Relaxed structures: R-3m HgIn(11-20) on Pm-3m Ti3InN(100)

2 cells of HgIn(11-20) on 3 of Ti3InN(100), with [2-201] along [011]; the film is strained by −1.4% and −3.4% in the plane and +4.1% along its normal. The learned potential PET-MAD placed the film on the substrate, for up to three pairs of terminations. DFT then relaxed up to 6 Å on each side of the interface, with the rest of the substrate held and the rest of the film rigid, and the same atoms of each slab alone.

The interface (14 Hg, 23 In, 9 N and 27 Ti atoms), relaxed in r2SCAN+rVV10:
73
Lattice="4.1785 4.1785 0 -8.3571 4.1785 0 0 0 38.4" pbc="T T F"
In -4.18 4.176 7.156
In -0.001 4.176 7.156
In -4.18 8.355 7.156
Ti -2.09 2.089 7.344
Ti 2.088 2.089 7.344
Ti -2.09 6.268 7.344
Ti -0.004 2.088 9.273
Ti -6.266 4.18 9.277
Ti -2.088 4.18 9.277
Ti 2.091 4.18 9.277
Ti -4.183 6.267 9.273
Ti -0.004 6.267 9.273
N -2.092 2.091 9.396
N 2.086 2.091 9.396
N -2.092 6.269 9.396
In 0.001 0.003 11.423
Ti -2.086 2.092 11.434
Ti 2.092 2.092 11.434
In -4.178 4.181 11.423
In 0.001 4.181 11.423
Ti -2.086 6.27 11.434
Ti -4.174 2.095 13.536
N -2.085 2.093 13.488
Ti 0.006 2.089 13.534
Ti -6.268 4.183 13.533
Ti -2.084 4.183 13.533
Ti 2.092 4.18 13.536
N -6.263 6.27 13.501
Ti -4.177 6.273 13.536
N -2.087 6.272 13.491
Ti -2.079 2.094 15.573
Ti -6.268 6.258 15.598
Ti -2.095 6.287 15.579
In -8.356 4.178 15.673
In -4.175 4.185 15.661
In 0.003 4.184 15.659
N -2.077 2.084 17.636
N -2.084 6.272 17.632
N 2.078 2.099 17.67
Ti -4.162 2.115 17.82
Ti -0.009 2.093 17.843
Ti -2.075 4.176 17.823
Ti 2.074 4.184 17.817
Ti -6.244 4.187 17.872
Ti -4.184 6.244 17.861
Hg 0.02 4.218 19.798
Hg -4.189 8.332 19.774
In -4.095 4.144 19.869
In -2.063 6.301 20.375
In 2.029 2.099 20.466
Hg -1.905 2.078 20.591
In 0.508 4.66 22.632
Hg -4.805 4.876 22.63
Hg 3.641 3.829 22.781
In -2.457 3.314 23.126
Hg -1.894 6.337 23.285
In 1.001 1.914 23.692
Hg -0.903 3.418 25.598
Hg -5.082 5.508 25.598
In 1.186 5.508 25.598
In -2.993 7.597 25.598
In 1.188 2.373 27.456
In -2.991 4.462 27.456
Hg 3.277 4.463 27.451
Hg -0.902 6.552 27.451
Hg -0.894 3.426 29.338
Hg -5.073 5.515 29.338
In 1.192 5.518 29.299
In -2.987 7.608 29.299
In 1.197 2.385 31.123
In -2.981 4.474 31.123
Hg 3.283 4.48 31.333
Hg -0.896 6.569 31.333

The strained slab of R-3m HgIn(11-20) alone (14 Hg and 14 In atoms), relaxed in r2SCAN+rVV10:
28
Lattice="4.1785 4.1785 0 -8.3571 4.1785 0 0 0 25.6" pbc="T T F"
Hg -1.028 0.86 6.994
Hg 1.017 2.993 7.185
In -2.88 3.319 7.31
In -0.797 5.413 7.549
In -5.479 4.904 7.597
Hg -3.346 6.967 7.789
In -1.712 2.239 10.061
In 0.561 4.122 10.127
Hg -3.839 4.287 10.245
In -6.789 5.378 10.305
Hg -4.828 7.67 10.358
Hg -1.61 6.221 10.567
Hg -0.878 3.435 12.83
Hg -5.057 5.525 12.83
In 1.211 5.525 12.83
In -2.968 7.614 12.83
In 1.213 2.39 14.688
In -2.966 4.479 14.688
Hg 3.302 4.48 14.684
Hg -0.877 6.569 14.684
In 1.217 5.535 16.532
In -2.962 7.625 16.532
Hg -0.869 3.443 16.57
Hg -5.048 5.532 16.57
In 1.222 2.402 18.355
In -2.957 4.491 18.355
Hg 3.308 4.497 18.566
Hg -0.871 6.586 18.566

The interface (14 Hg, 23 In, 9 N and 27 Ti atoms), relaxed in r2SCAN+rVV10:
73
Lattice="4.1785 4.1785 0 -8.3571 4.1785 0 0 0 38.4" pbc="T T F"
N -2.089 2.086 7.197
N -6.268 6.265 7.197
N -2.089 6.265 7.197
Ti -0.004 2.089 7.45
Ti -6.272 4.175 7.452
Ti -2.093 4.175 7.452
Ti 2.086 4.175 7.452
Ti -4.182 6.267 7.45
Ti -0.004 6.267 7.45
In -0.003 0.002 9.44
Ti -2.092 2.091 9.426
Ti 2.086 2.091 9.426
In -4.181 4.18 9.44
In -0.003 4.18 9.44
Ti -2.092 6.269 9.426
N -2.095 2.092 11.531
Ti -0.008 2.086 11.506
N 2.084 2.092 11.531
Ti -6.268 4.182 11.507
Ti -2.09 4.182 11.507
Ti 2.089 4.182 11.507
Ti -4.186 6.265 11.506
N -2.095 6.27 11.531
Ti -0.008 6.265 11.506
Ti -2.092 2.087 13.609
In -4.181 4.176 13.608
In 0 4.177 13.607
Ti -6.269 6.262 13.614
Ti -2.092 6.266 13.614
In -4.182 8.351 13.607
N -2.086 2.084 15.71
Ti 0.004 2.082 15.688
Ti -6.275 4.17 15.694
Ti -2.091 4.176 15.692
Ti 2.09 4.172 15.699
N -6.265 6.262 15.725
Ti -4.179 6.258 15.706
N -2.09 6.262 15.727
Ti -0.002 6.265 15.696
In -4.198 4.171 17.739
In -0.006 4.168 17.73
Ti -2.074 2.082 17.794
Ti -6.284 6.248 17.823
Ti -2.108 6.258 17.836
In -4.167 8.341 17.756
Hg 2.092 4.138 20.041
Hg -0.02 6.268 20.022
In -0.002 2.052 20.156
In -2.125 4.19 20.161
Hg -4.284 6.148 20.174
In -6.353 4.038 20.374
In 1.221 5.551 22.71
Hg -0.91 3.483 22.823
In -4.028 4.474 22.863
Hg 2.845 3.056 22.99
In 0.719 0.955 23.062
Hg -1.754 6.407 23.29
Hg -2.044 2.164 25.545
Hg -6.223 4.253 25.545
In 0.045 4.253 25.545
In -4.134 6.343 25.545
In 0.047 1.119 27.403
In -4.132 3.208 27.403
Hg 2.136 3.209 27.398
Hg -2.043 5.298 27.398
In 0.051 4.264 29.246
In -4.128 6.353 29.246
Hg -2.035 2.172 29.285
Hg -6.214 4.261 29.285
In 0.056 1.131 31.07
In -4.122 3.22 31.07
Hg 2.142 3.226 31.28
Hg -2.037 5.315 31.28
